Relaxed surfaces of Pr5CsIr3Ru9Si10Sb2 (Pmm2)

Miller indices refer to the conventional cell with roughly a = 4.2 Å, b = 4.2 Å, c = 32.9 Å. A slab's termination, or an adsorbate's site, needn't be the most stable one. Unless it was free, the lattice is the bulk crystal's, which may come from another functional.

A (010) slab (3 Cs, 9 Ir, 15 Pr, 27 Ru, 6 Sb and 30 Si atoms), relaxed in r2SCAN with the first 30 atoms held:
90
Lattice="4.1941 0 0 0 32.8319 0 0 0 26.8631" pbc="T T F"
Pr 0 0 12.383
Ru 2.097 2.46 12.383
Si 0 3.567 12.383
Si 0 6.28 12.383
Ru 2.097 7.43 12.383
Pr 0 9.946 12.383
Ru 2.097 12.369 12.383
Sb 0 13.883 12.383
Sb 0 18.864 12.383
Ru 2.097 20.407 12.383
Pr 0 22.908 12.383
Ru 2.097 25.352 12.383
Si 0 26.457 12.383
Si 0 29.166 12.383
Ru 2.097 30.322 12.383
Si 2.097 1.345 14.48
Ru 0 2.46 14.48
Pr 2.097 4.907 14.48
Ir 0 7.434 14.48
Si 2.097 8.598 14.48
Si 2.097 11.281 14.48
Ru 0 12.364 14.48
Cs 2.097 16.382 14.48
Ir 0 20.432 14.48
Si 2.097 21.517 14.48
Si 2.097 24.237 14.48
Ru 0 25.349 14.48
Pr 2.097 27.818 14.48
Ir 0 30.323 14.48
Si 2.097 31.486 14.48
Sb 0 19.532 7.74
Sb 0 13.274 7.751
Pr 0 9.813 8.049
Pr 0 22.948 8.021
Pr 0 32.793 8.143
Si 0 3.485 8.192
Si 0 6.325 8.193
Ru 2.097 11.916 8.214
Si 0 26.429 8.197
Si 0 29.282 8.178
Ru 2.097 2.372 8.253
Ru 2.097 7.41 8.338
Ru 2.097 20.849 8.279
Ru 2.097 25.334 8.259
Ru 2.097 30.383 8.329
Cs 2.097 16.421 9.581
Pr 2.097 4.903 10.179
Ru 0 12.292 10.237
Pr 2.097 27.825 10.176
Si 2.097 1.298 10.319
Ru 0 2.409 10.298
Ir 0 7.451 10.331
Si 2.097 8.613 10.342
Ir 0 20.523 10.277
Si 2.097 24.217 10.319
Ru 0 25.328 10.299
Ir 0 30.371 10.33
Si 2.097 31.531 10.345
Si 2.097 11.181 10.38
Si 2.097 21.63 10.413
Si 0 3.608 16.539
Si 0 6.192 16.482
Ru 2.097 7.329 16.516
Si 0 26.534 16.525
Si 0 29.105 16.496
Ru 2.097 30.256 16.523
Ru 2.097 2.493 16.578
Pr 0 9.866 16.62
Sb 0 18.894 16.623
Ru 2.097 20.464 16.585
Pr 0 22.986 16.647
Ru 2.097 25.432 16.561
Ru 2.097 12.219 16.653
Pr 0 32.821 16.714
Sb 0 13.723 16.75
Ir 0 7.333 18.484
Ir 0 20.684 18.514
Ir 0 30.26 18.496
Ru 0 2.563 18.617
Ru 0 25.515 18.608
Si 2.097 1.492 18.707
Si 2.097 10.966 18.669
Ru 0 12.027 18.696
Si 2.097 21.695 18.671
Si 2.097 24.4 18.682
Pr 2.097 5.056 18.763
Si 2.097 8.349 18.76
Cs 2.097 16.512 18.826
Pr 2.097 27.954 18.772
Si 2.097 31.248 18.761

A (115) slab (4 Cs, 12 Ir, 20 Pr, 36 Ru, 8 Sb and 40 Si atoms), relaxed in r2SCAN with the first 48 atoms held:
120
Lattice="5.9308 0 0 2.9686 36.0247 0 0 0 27.1116" pbc="T T F"
Pr 5.933 29.112 11.576
Si 2.965 7.833 11.727
Si 2.967 22.082 11.655
Ir 4.448 11.911 11.942
Ir 4.45 26.198 11.887
Ru 7.415 26.202 11.889
Ru 1.483 11.934 11.953
Si 2.967 30.333 12.127
Pr 5.932 23.299 12.204
Pr 5.931 9.044 12.275
Cs 5.931 16.213 12.258
Si 2.965 2.121 12.401
Ru 1.482 6.209 12.621
Ru 4.448 6.207 12.62
Ru 4.449 20.48 12.558
Ru 7.414 20.485 12.561
Si 2.965 10.312 12.847
Si 2.967 24.527 12.759
Pr 5.93 3.349 12.956
Si 5.933 32.358 13.042
Ru 1.482 0.457 13.277
Ir 4.447 0.456 13.277
Sb 2.966 18.49 13.286
Si 2.965 4.589 13.516
Pr 2.967 33.584 13.595
Si 5.932 26.64 13.713
Sb 5.931 12.73 13.939
Ru 4.45 30.732 13.934
Ru 7.415 30.732 13.934
Si 5.933 34.81 14.149
Pr 2.967 27.891 14.278
Si 5.93 6.612 14.43
Si 5.931 20.861 14.357
Ir 1.482 10.691 14.645
Ru 4.449 24.982 14.591
Ir 7.414 24.977 14.589
Ru 4.448 10.713 14.655
Si 5.932 29.113 14.83
Pr 2.966 22.078 14.907
Pr 2.965 7.824 14.977
Cs 2.965 14.992 14.961
Si 5.93 0.9 15.104
Ru 1.482 4.986 15.323
Ru 4.447 4.989 15.324
Ru 4.448 19.265 15.263
Ru 7.414 19.26 15.261
Si 5.93 9.091 15.55
Si 5.931 23.306 15.461
Sb 5.892 14.575 8.203
Pr 2.96 35.913 8.402
Si 5.903 29.119 8.456
Ru 7.326 33.182 8.649
Ru 4.551 33.203 8.66
Si 2.975 1.083 8.817
Pr 2.963 30.501 8.778
Cs 2.952 17.351 8.878
Si 5.922 9.057 9.148
Si 5.931 23.418 9.108
Ru 4.262 12.989 9.346
Ru 4.419 27.542 9.321
Ir 7.418 27.576 9.337
Ir 1.601 13.016 9.355
Pr 2.953 24.635 9.436
Pr 2.944 10.201 9.49
Si 5.933 31.471 9.466
Ru 4.365 21.877 9.844
Ru 7.5 21.874 9.845
Si 5.909 3.367 9.902
Ru 1.486 7.471 9.985
Ru 4.448 7.47 9.989
Si 5.933 25.844 10.021
Si 5.928 11.468 10.139
Pr 2.966 4.631 10.2
Si 2.966 33.568 10.328
Ir 1.49 1.683 10.539
Ru 4.438 1.677 10.544
Sb 5.931 19.877 10.483
Si 5.932 5.81 10.784
Pr 5.928 34.714 10.833
Si 2.972 27.912 11.096
Ru 4.44 31.945 11.241
Ru 7.427 31.945 11.241
Sb 2.965 14.005 11.302
Si 0.001 0.006 11.463
Pr 2.966 2.172 15.665
Si 2.967 31.133 15.786
Sb 5.93 17.203 15.877
Ir 4.446 35.285 15.932
Ru 7.419 35.286 15.934
Si 5.926 3.314 16.132
Si 2.962 25.398 16.447
Pr 5.936 32.443 16.441
Ru 4.425 29.417 16.645
Ru 7.439 29.42 16.645
Sb 2.967 11.387 16.725
Si 2.983 33.601 16.807
Si 2.966 19.681 17.071
Pr 5.912 26.568 17.056
Si 2.958 5.33 17.175
Ir 4.415 23.685 17.169
Ru 7.412 23.718 17.187
Ir 4.452 9.291 17.3
Ru 1.425 9.359 17.322
Si 2.96 27.759 17.357
Pr 5.918 6.553 17.748
Pr 5.93 20.946 17.688
Si 5.912 35.8 17.766
Ru 1.427 3.662 17.928
Ru 4.494 3.667 17.929
Ru 4.657 18.173 17.896
Ru 7.206 18.17 17.895
Si 2.935 22.117 18.048
Si 2.908 7.77 18.094
Si 5.932 29.875 18.274
Pr 5.925 0.774 18.396
Cs 5.922 13.863 18.398
Ru 4.454 34.16 18.506
Ir 7.407 34.176 18.48
Si 2.96 2.101 18.757
Sb 2.965 16.636 19.024

A (113) slab (4 Cs, 12 Ir, 20 Pr, 36 Ru, 8 Sb and 40 Si atoms), relaxed in r2SCAN with the first 53 atoms held:
120
Lattice="5.9308 0 0 2.9673 34.0159 0 0 0 30.0001" pbc="T T F"
Si 2.963 5.193 12.512
Ru 4.446 22.579 12.615
Ir 7.412 22.575 12.613
Si 2.964 28.84 12.775
Pr 5.928 6.476 12.86
Si 5.929 18.474 13.038
Pr 5.93 30.138 13.127
Si 2.963 7.819 13.224
Pr 2.963 19.763 13.388
Si 2.964 31.437 13.479
Ru 1.48 3.732 13.652
Ru 4.445 3.73 13.652
Si 5.929 21.063 13.74
Sb 5.928 10.379 13.917
Ru 4.446 27.376 13.914
Ru 7.412 27.376 13.914
Si 5.93 33.676 14.085
Ru 4.446 17.042 14.186
Ru 7.411 17.037 14.185
Si 2.963 23.301 14.346
Pr 5.928 0.962 14.438
Cs 2.963 12.775 14.567
Pr 5.929 24.627 14.705
Si 2.962 2.275 14.794
Ir 1.48 8.478 14.938
Ru 4.445 8.502 14.945
Si 2.963 25.92 15.056
Sb 5.928 15.187 15.22
Ru 4.446 32.173 15.214
Ir 7.412 32.172 15.214
Si 5.928 4.418 15.374
Ir 4.446 21.799 15.476
Ru 7.411 21.804 15.477
Si 5.929 28.064 15.637
Pr 2.962 5.701 15.722
Si 2.963 17.698 15.901
Pr 2.963 29.362 15.989
Si 5.928 7.043 16.086
Pr 5.928 18.988 16.25
Si 5.929 30.662 16.341
Ru 1.479 2.954 16.514
Ru 4.445 2.957 16.515
Si 2.963 20.288 16.602
Sb 2.962 9.604 16.78
Ru 4.446 26.601 16.777
Ru 7.411 26.601 16.777
Si 2.963 32.901 16.947
Ru 1.48 16.266 17.049
Ru 4.445 16.261 17.047
Si 5.928 22.525 17.208
Pr 2.962 0.186 17.3
Cs 5.928 12 17.429
Pr 2.963 23.851 17.568
Ru 4.438 28.882 8.323
Ru 7.414 28.887 8.326
Si 2.929 24.919 8.775
Pr 5.922 26.344 8.894
Si 2.96 27.426 9.349
Ru 4.439 33.679 9.671
Ir 7.418 33.67 9.709
Ir 4.446 23.527 9.882
Ru 7.374 23.486 9.871
Si 5.925 29.635 9.93
Pr 2.954 30.945 10.071
Si 2.964 19.373 10.313
Pr 5.916 20.633 10.458
Si 5.908 32.192 10.644
Sb 2.925 10.55 10.774
Si 2.963 21.924 10.829
Ru 1.474 4.442 10.917
Ru 4.454 4.441 10.917
Cs 5.914 13.396 11.039
Ru 4.443 28.165 11.066
Ru 7.411 28.164 11.066
Si 5.948 0.456 11.277
Ru 4.538 17.967 11.28
Ru 7.322 17.971 11.28
Pr 2.968 1.814 11.369
Si 5.931 24.143 11.562
Si 5.93 2.999 11.938
Pr 2.954 25.397 11.86
Ru 1.319 9.14 12.149
Ir 4.548 9.171 12.154
Sb 2.962 16.106 12.235
Si 5.926 26.704 12.195
Ir 4.447 32.937 12.389
Ru 7.412 32.937 12.388
Si 5.924 1.489 17.676
Si 5.928 25.066 17.709
Ir 4.464 7.734 17.818
Ru 1.467 7.762 17.828
Sb 2.961 14.334 17.99
Ir 4.447 31.392 18.107
Ru 7.409 31.393 18.107
Si 2.958 3.642 18.228
Ru 4.437 20.999 18.235
Ir 7.385 20.963 18.223
Si 2.969 27.508 18.362
Pr 5.92 4.995 18.519
Si 2.955 6.22 18.826
Si 5.928 16.978 18.763
Pr 5.937 28.62 18.763
Si 2.947 29.795 18.985
Pr 2.963 18.328 19.161
Si 5.898 19.56 19.337
Ru 1.478 2.186 19.435
Ru 4.433 2.181 19.429
Sb 5.923 8.809 19.748
Si 5.94 32.313 19.688
Ru 1.691 15.624 19.825
Ru 4.235 15.62 19.824
Pr 2.951 33.442 20.086
Si 2.95 0.592 20.31
Ir 1.543 6.831 20.572
Ru 4.319 6.882 20.578
Si 5.915 3.095 20.943
Cs 2.952 11.445 20.986
Sb 5.929 14.293 21.187
Pr 2.952 4.194 21.332
Si 5.88 5.496 21.615
